Relaxed structures from a DFT study of an O vacancy near the interface of amorphous HfO2 on amorphous InGaZn4O7

They can include metastable forms and reference structures, such as a clean host or a free molecule. Learned potentials proposed many of the starting structures, and made any amorphous part.

A reaction's end (Ga11H2Hf40In11O156Zn44), relaxed in r2SCAN:
264
Lattice="11 0 0 0 11 0 0 0 26.5684" pbc="T T T"
O 4.361 8.592 0.132
O 10.923 7.01 0.377
O 2.964 6.444 0.661
O 9.716 9.404 0.785
In 1.453 2.423 0.886
O 6.737 8.995 0.948
Zn 7.243 7.126 1.06
Zn 0.112 10.714 1.141
O 6.145 5.547 1.302
Zn 2.944 8.331 1.435
Zn 5.865 1.772 1.469
O 1.313 4.415 1.483
O 5.067 10.963 1.532
In 8.04 10.493 1.601
Zn 9.985 7.652 1.922
O 10.825 1.547 2.049
Zn 4.431 6.024 2.023
O 1.663 9.651 2.089
O 7.799 1.459 2.287
Zn 3.323 0.037 2.381
O 2.594 1.816 2.55
O 5.38 3.269 2.574
Zn 5.574 9.169 2.6
O 8.892 4.197 2.701
Zn 6.913 4.401 2.716
Ga 9.275 2.418 2.771
O 8.343 7.263 2.757
O 4.237 7.845 2.917
Zn 1.484 5.309 3.163
O 0.302 6.868 3.298
Ga 0.845 8.643 3.543
O 7.078 10.015 3.588
O 3.462 5.492 3.664
Zn 0.949 1.971 3.763
In 3.726 3.268 3.769
O 10.227 9.496 3.76
In 9.01 5.836 4.149
O 4.077 10.586 4.134
Zn 5.874 0.332 4.409
O 1.693 3.674 4.407
O 9.976 2.043 4.525
O 7.076 4.987 4.636
Zn 8.342 8.9 4.563
Ga 3.623 7.121 4.667
Zn 10.194 0.121 4.772
O 2.197 8.48 4.772
O 5.053 2.115 5.037
O 1.33 0.406 5.143
Ga 2.811 10.151 5.33
Zn 6.375 3.443 5.484
O 8.325 7.332 5.69
O 10.109 5.15 5.829
O 5.069 7.476 5.751
Zn 1.1 4.828 5.913
O 8.857 10.526 6.034
Zn 9.6 3.227 6.101
Zn 6.49 6.204 6.123
H 0.409 7.813 6.095
O 2.427 6.232 6.343
H 10.835 8.261 6.268
O 6.042 10.933 6.424
Ga 1.221 1.48 6.677
O 7.801 2.559 6.749
Zn 4.696 1.383 6.786
Zn 5.476 9.062 6.782
Ga 7.668 0.672 6.937
O 0.49 3.133 6.917
O 5.335 4.515 6.886
O 3.431 9.566 6.992
In 9.347 6.603 7.394
O 2.881 1.202 7.45
Zn 3.715 5.278 7.519
Zn 2.384 7.766 7.625
Zn 9.769 10.092 7.709
O 0.168 0.427 7.765
O 7.55 5.618 7.96
In 6.611 3.698 8.43
O 6.409 8.418 8.404
O 5.306 2.029 8.519
Ga 2.703 10.541 8.525
O 9.509 8.436 8.648
O 8.181 0.237 8.663
Zn 0.641 3.954 8.73
O 10.648 5.621 8.724
O 1.528 9.105 8.757
O 2.613 4.2 8.914
O 3.668 6.924 8.918
Zn 3.358 2.43 9.226
Ga 0.308 1.021 9.514
Zn 4.708 8.458 9.53
In 6.702 6.491 9.672
O 4.19 10.303 9.694
O 10.668 2.668 9.845
In 7.696 9.396 9.829
Zn 5.561 0.771 9.932
O 2.098 0.851 9.901
O 5.364 4.896 10.082
In 0.038 8.93 10.249
Zn 8.353 1.412 10.342
O 7.419 3.151 10.413
O 10.262 10.868 10.422
In 3.321 5.536 10.494
Ga 10.308 5.942 10.484
O 8.453 6.155 10.883
O 6.075 8.047 10.939
O 6.951 0.058 11.028
O 4.202 2.082 11.033
O 0.627 7.104 11.026
Zn 5.649 3.407 11.408
O 8.974 8.881 11.457
Zn 8.445 4.303 11.643
In 3.288 10.965 11.604
Zn 10.785 2.667 11.811
O 10.443 4.592 11.752
O 1.583 9.764 11.943
O 2.32 4.571 12.101
O 3.739 6.88 12.175
Zn 2.084 7.934 12.191
Zn 9.483 10.633 12.22
O 9.109 1.598 12.271
Zn 2.802 2.661 12.408
Zn 8.309 7.426 12.543
O 4.748 9.785 12.634
Ga 5.172 7.975 12.653
Zn 6.437 10.793 12.911
O 1.048 1.83 12.972
Zn 0.619 5.427 13.089
O 5.167 4.015 13.203
O 6.575 7.03 13.444
O 3.697 0.983 13.466
O 8.204 4.105 13.569
Zn 3.519 5.146 13.624
Zn 1.037 10.872 13.71
O 6.551 1.616 13.763
Ga 8.287 2.266 13.835
O 1.385 7.111 13.79
O 9.535 6.676 13.891
O 10.219 9.97 13.876
Zn 6.513 5.1 13.979
Zn 10.744 8.12 14.323
O 7.186 9.586 14.26
O 2.976 3.231 14.425
O 10.951 4.266 14.641
Zn 4.106 10.282 14.623
Hf 4.826 2.255 14.68
O 4.532 8.207 14.718
O 2.206 9.739 14.881
Hf 1.161 2.697 14.983
O 9.31 1.52 15.171
Hf 9.289 5.253 15.33
O 3.119 5.771 15.447
Hf 2.584 7.724 15.419
Hf 8.746 10.333 15.359
Hf 6.526 7.834 15.539
O 0.974 0.863 15.601
O 7.275 5.888 15.63
O 4.772 0.69 16.01
O 5.115 3.764 16.053
O 8.468 8.35 16.115
O 8.201 3.757 16.232
O 0.65 7.958 16.151
O 7.533 0.459 16.54
O 10.242 10.004 16.622
O 1.835 3.316 16.819
Hf 1.305 10.275 16.858
O 5.385 6.566 17.016
O 5.87 9.102 17.003
Hf 3.394 4.63 17.113
O 9.82 6.019 17.115
Hf 8.729 2.066 17.21
O 2.901 8.771 17.19
Hf 6.606 4.706 17.376
Hf 10.097 8.024 17.455
Hf 5.844 0.062 17.66
O 1.938 0.694 18.075
O 10.245 3.51 18.058
Hf 4.465 7.914 18.187
O 10.145 1.029 18.293
O 7.236 2.842 18.326
O 2.972 6.217 18.311
Hf 0.904 2.302 18.506
O 4.886 4.263 18.506
O 0.324 9.377 18.63
O 7.684 5.806 18.74
O 8.745 8.643 18.909
O 7.479 0.265 19.006
O 4.737 9.864 18.969
O 5.082 1.479 19.207
O 2.308 3.783 19.232
Hf 9.565 5.101 19.175
O 0.271 6.817 19.299
Hf 9.348 10.589 19.536
O 5.624 7.394 19.824
Hf 4.183 3.219 20.083
Hf 1.833 5.659 20.072
Hf 7.193 1.964 20.311
Hf 7.647 7.667 20.285
O 8.632 3.612 20.373
Hf 1.068 8.762 20.354
O 0.617 1.987 20.509
O 2.381 10.313 20.508
Hf 4.34 10.954 20.55
O 2.748 7.564 20.595
O 10.933 4.648 20.726
O 8.964 1.086 20.848
O 8.96 6.382 20.938
O 10.867 10.338 21.023
O 5.886 3.385 21.122
O 3.318 1.655 21.186
O 3.59 5.014 21.166
O 8.322 9.493 21.263
O 6.141 0.498 21.439
Hf 9.991 2.713 21.556
Hf 4.67 7.343 21.65
Hf 1.566 0.694 21.806
O 4.67 9.419 21.888
O 10.943 7.983 22.011
O 6.671 7.968 22.155
O 1.403 5.93 22.275
Hf 10.214 5.864 22.454
O 5.729 5.846 22.636
O 7.85 2.506 22.684
Hf 6.534 10.019 22.735
Hf 9.822 9.855 22.776
O 10.829 1.131 22.928
O 1.703 9.696 22.93
O 1.741 3.288 22.982
Hf 6.536 4.029 22.987
Hf 2.987 4.697 23.121
O 10.292 3.903 23.195
O 3.542 7.215 23.346
O 8.252 5.442 23.45
Hf 1.514 7.702 23.413
O 4.609 3.452 23.648
O 8.242 10.851 23.561
O 8.797 8.23 23.716
O 2.31 1.008 23.772
Hf 7.072 7.044 24.068
O 5.696 0.567 24.251
O 10.931 6.689 24.36
Hf 0.538 2.459 24.46
O 6.006 8.857 24.521
O 10.787 9.621 24.621
Hf 7.756 1.472 24.677
Hf 4.035 1.858 24.867
Zn 9.12 4.104 24.889
O 2.471 5.618 24.87
Hf 1.822 10.399 24.919
O 7.17 3.531 24.998
O 9.558 2.03 25.107
O 5.573 6.074 25.242
O 2.13 8.393 25.257
Hf 3.893 7.126 25.458
Hf 9.831 8.064 25.534
O 2.339 2.843 25.625
O 10.953 4.069 25.721
O 3.618 10.973 25.745
O 8.144 7.025 25.886
Hf 5.534 10.17 26.089
O 0.851 0.705 26.162
O 7.267 0.362 26.338
Zn 5.882 4.362 26.287
O 5.07 2.566 26.393
Hf 1.12 5.536 26.404

A reaction's end (Ga11H2Hf40In11O156Zn44), relaxed in r2SCAN:
264
Lattice="11 0 0 0 11 0 0 0 26.5684" pbc="T T T"
O 4.397 8.621 0.117
O 2.954 6.485 0.645
O 10.951 7.123 0.565
In 1.45 2.544 0.851
O 6.779 8.981 0.893
O 9.714 9.497 0.886
Zn 0.134 10.806 1.049
Zn 7.337 7.115 1.114
O 6.16 5.558 1.306
Zn 2.84 8.389 1.385
O 1.859 9.992 1.434
Zn 5.874 1.806 1.45
O 1.3 4.509 1.491
O 5.146 10.991 1.519
In 7.99 10.518 1.588
Zn 4.403 6.005 1.948
O 10.838 1.596 2.015
Zn 3.302 0.079 2.174
Zn 10.196 7.917 2.227
O 7.772 1.45 2.312
O 2.605 1.886 2.486
Zn 5.535 9.17 2.463
O 5.355 3.272 2.579
O 8.872 4.127 2.672
Zn 6.902 4.375 2.687
Ga 9.276 2.364 2.775
O 8.404 7.258 2.779
O 4.235 7.835 2.813
Zn 1.435 5.243 3.238
O 3.436 5.475 3.63
O 7.018 9.96 3.571
Zn 0.962 1.902 3.719
In 3.699 3.253 3.75
O 0.087 6.561 3.675
O 10.217 9.149 3.909
O 3.948 10.544 4.017
In 9.027 5.718 4.111
Zn 5.743 0.221 4.377
Zn 8.191 8.691 4.434
O 9.951 1.863 4.505
O 1.69 3.593 4.454
Ga 3.671 7.145 4.503
O 7.051 4.889 4.611
O 2.165 8.312 4.633
Zn 10.181 10.918 4.718
Ga 0.339 7.991 4.943
O 4.997 2.06 5.021
O 1.306 0.391 5.076
Ga 2.682 10.026 5.187
Zn 6.349 3.356 5.452
O 8.22 7.204 5.678
O 5.025 7.402 5.712
O 9.95 4.892 5.844
Zn 0.963 4.746 5.942
Zn 9.543 3.016 6.094
Zn 6.478 6.135 6.07
O 8.859 10.438 6.071
H 0.4 9.31 6.166
H 10.948 7.12 6.286
O 5.989 10.855 6.383
O 2.291 6.077 6.467
Ga 1.19 1.399 6.647
O 7.733 2.43 6.735
Zn 4.666 1.316 6.765
Zn 5.398 8.992 6.753
Ga 7.666 0.52 6.922
O 0.46 3.036 6.936
O 5.332 4.476 6.875
O 3.339 9.5 6.891
In 9.376 6.499 7.326
Zn 10.238 9.694 7.309
O 2.853 1.144 7.417
Zn 3.684 5.202 7.489
Zn 2.273 7.66 7.625
O 0.073 0.424 7.739
O 7.569 5.524 7.988
In 6.58 3.633 8.417
O 6.395 8.36 8.366
O 5.236 2 8.514
Ga 2.688 10.475 8.457
O 9.517 8.415 8.597
O 7.724 0.278 8.737
Zn 0.649 3.894 8.727
O 10.615 5.529 8.737
O 1.487 9.062 8.738
O 2.613 4.134 8.933
O 3.639 6.895 8.914
Zn 3.333 2.345 9.233
Ga 0.252 0.962 9.481
Zn 4.708 8.405 9.518
Zn 5.783 0.531 9.63
In 6.704 6.441 9.644
O 4.212 10.268 9.597
In 7.79 9.341 9.739
O 2.053 0.753 9.844
O 10.694 2.626 9.865
O 5.356 4.849 10.055
In 0.01 8.924 10.251
Zn 8.291 1.349 10.434
O 7.386 3.103 10.407
O 10.129 10.849 10.366
In 3.319 5.497 10.481
Ga 10.295 5.904 10.481
O 8.436 6.107 10.874
O 6.087 7.986 10.9
O 0.604 7.086 11.005
O 4.09 2.079 11.057
O 6.954 10.949 11.088
Zn 5.599 3.322 11.383
O 8.996 8.809 11.424
In 3.336 10.977 11.54
Zn 8.421 4.26 11.639
Zn 10.771 2.638 11.818
O 10.422 4.562 11.757
O 1.595 9.765 11.889
O 2.295 4.579 12.094
O 3.729 6.869 12.13
Zn 2.076 7.933 12.175
Zn 9.432 10.58 12.216
O 9.1 1.569 12.298
Zn 2.755 2.656 12.408
Zn 8.306 7.378 12.533
Ga 5.177 7.94 12.615
O 4.726 9.734 12.577
Zn 6.398 10.763 12.934
O 1.032 1.802 12.977
Zn 0.589 5.427 13.093
O 5.155 3.996 13.174
O 6.569 7.008 13.432
O 3.715 0.926 13.469
O 8.185 4.082 13.56
Zn 3.503 5.113 13.621
Zn 1.045 10.85 13.689
O 6.546 1.598 13.773
O 1.389 7.106 13.773
Ga 8.281 2.249 13.866
O 9.546 6.655 13.881
O 10.212 9.95 13.859
Zn 6.493 5.07 13.986
Zn 10.747 8.105 14.343
O 7.189 9.569 14.269
O 2.961 3.196 14.401
O 10.94 4.252 14.639
Zn 4.085 10.255 14.605
Hf 4.815 2.226 14.682
O 4.536 8.202 14.709
O 2.187 9.706 14.863
Hf 1.148 2.678 14.995
O 9.329 1.509 15.185
Hf 9.286 5.244 15.343
O 3.116 5.748 15.435
Hf 2.586 7.705 15.419
Hf 8.757 10.312 15.372
Hf 6.525 7.83 15.54
O 0.996 0.84 15.6
O 7.272 5.877 15.621
O 4.769 0.677 16.021
O 5.11 3.755 16.04
O 8.477 8.335 16.122
O 8.206 3.739 16.227
O 0.66 7.912 16.16
O 7.539 0.447 16.537
O 10.273 9.975 16.61
O 1.841 3.301 16.814
Hf 1.327 10.267 16.871
O 5.383 6.562 17.013
O 5.882 9.094 17.013
Hf 3.393 4.626 17.124
O 9.823 6.011 17.119
Hf 8.734 2.05 17.23
O 2.917 8.772 17.176
Hf 6.609 4.7 17.38
Hf 10.116 8.015 17.476
Hf 5.849 0.062 17.669
O 1.953 0.688 18.088
O 10.252 3.499 18.07
Hf 4.475 7.914 18.195
O 10.164 1.01 18.29
O 7.247 2.854 18.333
O 2.975 6.223 18.311
Hf 0.91 2.293 18.523
O 4.89 4.262 18.503
O 0.353 9.374 18.646
O 7.69 5.8 18.736
O 8.761 8.658 18.92
O 7.5 0.287 19.004
O 4.728 9.873 18.97
O 5.087 1.484 19.208
O 2.315 3.794 19.221
Hf 9.57 5.1 19.186
O 0.271 6.821 19.306
Hf 9.36 10.598 19.577
O 5.639 7.411 19.832
Hf 4.185 3.222 20.093
Hf 1.838 5.664 20.086
Hf 7.207 1.984 20.323
Hf 7.664 7.685 20.301
O 8.649 3.632 20.383
Hf 1.072 8.769 20.386
O 0.628 1.987 20.522
O 2.754 7.563 20.605
O 2.393 10.305 20.581
Hf 4.353 10.965 20.56
O 10.947 4.662 20.743
O 8.984 1.119 20.847
O 8.979 6.395 20.938
O 5.895 3.411 21.11
O 10.876 10.337 21.059
O 3.331 1.663 21.193
O 3.567 4.992 21.194
O 8.348 9.512 21.288
O 6.162 0.513 21.43
Hf 10.011 2.738 21.576
Hf 4.688 7.37 21.67
Hf 1.58 0.714 21.856
O 4.711 9.436 21.89
O 10.951 7.978 22.069
O 6.71 7.976 22.162
O 1.403 5.939 22.315
Hf 10.214 5.892 22.476
O 5.738 5.877 22.641
O 7.853 2.533 22.667
Hf 6.596 10.032 22.716
Hf 9.891 9.865 22.864
O 10.832 1.148 22.953
O 1.728 3.243 22.951
Hf 6.539 4.064 22.976
O 1.616 9.723 23.026
Hf 2.946 4.67 23.143
O 10.3 3.94 23.212
O 8.274 5.485 23.441
O 3.564 7.298 23.361
Hf 1.53 7.705 23.477
O 4.62 3.478 23.631
O 8.283 10.887 23.558
O 2.351 0.993 23.8
O 8.835 8.268 23.793
Hf 7.112 7.074 24.1
O 5.726 0.593 24.232
Hf 0.537 2.466 24.494
O 10.952 6.718 24.491
O 6.053 8.889 24.501
Hf 7.755 1.505 24.656
O 10.768 9.68 24.76
Hf 4.057 1.887 24.861
Zn 9.139 4.14 24.908
O 2.453 5.684 24.852
O 7.18 3.577 24.973
Hf 1.833 10.432 25.031
O 9.541 2.098 25.11
O 5.597 6.108 25.248
O 2.136 8.407 25.299
Hf 3.917 7.163 25.46
O 2.397 2.922 25.59
Hf 9.841 8.103 25.668
O 3.664 0.028 25.764
O 10.987 4.103 25.757
O 8.183 6.995 25.917
O 0.809 0.898 26.055
Hf 5.564 10.192 26.054
O 7.29 0.389 26.316
Zn 5.907 4.399 26.267
O 5.111 2.602 26.382
Hf 1.089 5.655 26.407

A reaction's end (Ga11H2Hf40In11O156Zn44), relaxed in HSE06:
264
Lattice="11 0 0 0 11 0 0 0 26.5684" pbc="T T T"
O 4.409 8.64 0.116
O 2.961 6.51 0.64
O 10.96 7.15 0.581
In 1.452 2.581 0.853
O 6.79 8.994 0.901
O 9.722 9.53 0.868
Zn 0.154 10.829 1.049
Zn 7.368 7.129 1.124
O 6.175 5.577 1.32
Zn 5.91 1.827 1.431
Zn 2.861 8.414 1.39
O 1.883 10.022 1.422
O 5.169 0.014 1.501
O 1.286 4.542 1.496
In 7.999 10.531 1.573
Zn 4.418 6.053 1.95
O 10.868 1.63 2.02
Zn 3.324 0.122 2.143
Zn 10.23 7.964 2.242
O 7.825 1.46 2.288
O 2.625 1.924 2.471
Zn 5.545 9.194 2.472
O 5.404 3.266 2.603
O 8.899 4.155 2.71
Zn 6.92 4.41 2.711
Ga 9.304 2.394 2.768
O 8.452 7.271 2.792
O 4.236 7.858 2.839
Zn 1.453 5.269 3.244
O 3.458 5.48 3.616
O 7.049 9.977 3.565
Zn 0.994 1.908 3.72
In 3.732 3.264 3.737
O 0.113 6.581 3.806
O 10.269 9.221 3.865
O 3.987 10.582 3.987
In 9.055 5.746 4.139
Zn 5.779 0.242 4.379
Zn 8.255 8.718 4.429
O 9.97 1.908 4.502
O 1.728 3.593 4.452
Ga 3.649 7.139 4.526
O 7.096 4.888 4.645
O 2.168 8.35 4.649
Zn 10.156 10.969 4.688
O 5.008 2.074 5.022
Ga 0.315 8.041 5.032
O 1.313 0.353 5.068
Ga 2.735 10.043 5.146
Zn 6.375 3.348 5.474
O 8.239 7.21 5.687
O 5.024 7.415 5.721
Zn 1.014 4.719 5.935
O 10.007 4.975 5.905
Zn 9.562 3.064 6.103
Zn 6.455 6.127 6.071
O 8.924 10.4 6.078
O 2.345 6.094 6.37
O 6.044 10.869 6.376
Ga 1.194 1.347 6.641
O 7.771 2.422 6.735
Zn 4.694 1.324 6.766
Zn 5.454 9.003 6.757
Ga 7.735 0.503 6.921
O 0.455 2.982 6.933
O 5.311 4.441 6.876
O 3.367 9.533 6.872
Zn 10.365 9.392 7.121
O 2.866 1.151 7.403
In 9.301 6.492 7.362
Zn 3.677 5.213 7.497
Zn 2.413 7.74 7.506
O 0.154 0.225 7.667
O 7.477 5.556 7.995
In 6.55 3.643 8.433
O 6.421 8.401 8.399
O 5.236 2.002 8.523
H 1.099 6.345 8.516
Ga 2.692 10.498 8.458
O 9.535 8.334 8.614
O 7.75 0.278 8.731
Zn 0.573 3.824 8.751
O 10.361 5.348 8.772
O 1.549 9.058 8.754
O 2.557 4.141 8.935
O 3.738 6.881 8.885
H 1.436 6.773 9.027
Zn 3.313 2.35 9.225
Ga 0.224 0.853 9.401
Zn 4.722 8.437 9.538
Zn 5.799 0.513 9.607
O 4.206 10.29 9.602
In 6.656 6.442 9.677
In 7.837 9.35 9.721
O 2.025 0.76 9.823
O 10.621 2.496 9.82
O 5.338 4.825 10.067
In 0.025 8.89 10.213
O 10.127 10.769 10.341
Zn 8.293 1.36 10.418
O 7.355 3.093 10.406
In 3.336 5.492 10.471
Ga 10.201 5.883 10.497
O 8.363 6.077 10.915
O 6.052 7.962 10.924
O 0.495 7.069 11.045
O 4.049 2.07 11.054
O 6.965 10.937 11.067
Zn 5.569 3.292 11.391
O 8.961 8.779 11.417
In 3.321 10.978 11.538
Zn 8.394 4.228 11.654
O 10.401 4.509 11.728
Zn 10.751 2.578 11.776
O 1.598 9.765 11.887
O 2.294 4.59 12.079
O 3.692 6.885 12.098
Zn 2.037 7.928 12.189
Zn 9.414 10.537 12.197
O 9.083 1.536 12.292
Zn 2.731 2.663 12.408
Zn 8.264 7.373 12.548
Ga 5.138 7.935 12.626
O 4.706 9.735 12.575
Zn 6.383 10.752 12.909
O 1.016 1.807 12.975
Zn 0.55 5.412 13.074
O 5.14 3.99 13.181
O 3.705 0.926 13.465
O 6.524 7.003 13.454
O 8.168 4.058 13.573
Zn 3.478 5.098 13.628
Zn 1.023 10.844 13.694
O 6.528 1.588 13.76
O 1.369 7.093 13.783
Ga 8.263 2.227 13.854
O 9.523 6.639 13.888
O 10.191 9.94 13.857
Zn 6.486 5.058 14
Zn 10.725 8.091 14.345
O 7.181 9.568 14.263
O 2.946 3.19 14.403
O 10.925 4.248 14.643
Zn 4.062 10.255 14.607
Hf 4.801 2.223 14.675
O 4.507 8.198 14.708
O 2.168 9.703 14.877
Hf 1.132 2.675 14.99
O 9.296 1.502 15.186
Hf 9.276 5.24 15.362
O 3.101 5.748 15.444
Hf 2.563 7.701 15.43
Hf 8.738 10.313 15.37
Hf 6.507 7.828 15.54
O 0.973 0.839 15.592
O 7.268 5.876 15.631
O 4.763 0.683 16.02
O 5.097 3.756 16.04
O 8.462 8.339 16.122
O 8.196 3.745 16.246
O 0.64 7.922 16.166
O 7.527 0.445 16.542
O 10.254 9.979 16.605
O 1.822 3.299 16.808
Hf 1.305 10.269 16.869
O 5.384 6.571 17.016
O 5.859 9.1 17.002
Hf 3.38 4.615 17.125
O 9.82 6.021 17.137
Hf 8.719 2.048 17.235
O 2.901 8.765 17.184
Hf 6.596 4.701 17.384
Hf 10.092 8.032 17.473
Hf 5.841 0.066 17.667
O 1.933 0.695 18.076
O 10.242 3.497 18.067
Hf 4.472 7.921 18.193
O 10.151 1.019 18.293
O 7.237 2.854 18.337
O 2.976 6.218 18.306
Hf 0.9 2.298 18.522
O 4.878 4.255 18.499
O 0.321 9.396 18.647
O 7.678 5.793 18.744
O 8.747 8.666 18.923
O 7.499 0.296 19.003
O 4.73 9.875 18.969
O 5.081 1.482 19.211
O 2.317 3.796 19.204
Hf 9.546 5.085 19.193
O 0.312 6.87 19.344
Hf 9.358 10.603 19.581
O 5.644 7.43 19.836
Hf 4.179 3.222 20.094
Hf 1.854 5.677 20.077
Hf 7.202 1.982 20.323
Hf 7.665 7.692 20.308
O 8.648 3.627 20.381
Hf 1.066 8.76 20.373
O 0.628 1.992 20.525
O 2.769 7.57 20.598
O 2.394 10.301 20.576
Hf 4.351 10.966 20.558
O 10.946 4.673 20.731
O 8.982 1.121 20.848
O 8.991 6.4 20.923
O 5.891 3.41 21.108
O 10.878 10.335 21.06
O 3.326 1.657 21.186
O 3.561 4.986 21.185
O 8.354 9.514 21.29
O 6.157 0.514 21.427
Hf 10.01 2.733 21.579
Hf 4.694 7.395 21.672
Hf 1.579 0.704 21.85
O 4.718 9.448 21.898
O 10.953 7.993 22.08
O 6.715 7.988 22.166
O 1.405 5.961 22.312
Hf 10.232 5.895 22.455
O 5.735 5.89 22.639
O 7.852 2.542 22.662
Hf 6.599 10.046 22.722
O 10.844 1.168 22.946
Hf 9.89 9.868 22.863
O 1.748 3.287 22.986
Hf 6.543 4.08 22.965
O 1.63 9.741 23.026
Hf 2.966 4.71 23.145
O 10.306 3.954 23.197
O 8.281 5.508 23.425
O 3.558 7.292 23.354
Hf 1.527 7.725 23.482
O 4.627 3.501 23.633
O 8.288 10.9 23.554
O 2.35 1.016 23.796
O 8.834 8.295 23.809
Hf 7.123 7.089 24.106
O 5.741 0.609 24.232
Hf 0.555 2.483 24.493
O 10.963 6.738 24.504
O 6.058 8.902 24.497
Hf 7.763 1.522 24.647
O 10.791 9.678 24.748
Hf 4.062 1.91 24.862
Zn 9.152 4.152 24.891
O 2.461 5.706 24.861
O 7.19 3.596 24.956
Hf 1.846 10.456 25.025
O 9.548 2.124 25.098
O 5.603 6.135 25.25
O 2.159 8.432 25.289
Hf 3.92 7.187 25.458
O 2.413 2.926 25.612
O 3.681 0.048 25.746
Hf 9.85 8.123 25.674
O 0.009 4.119 25.754
O 8.2 7.004 25.917
O 0.819 0.918 26.049
Hf 5.577 10.209 26.054
O 7.303 0.403 26.308
Zn 5.923 4.426 26.259
O 5.129 2.626 26.373
Hf 1.093 5.681 26.406
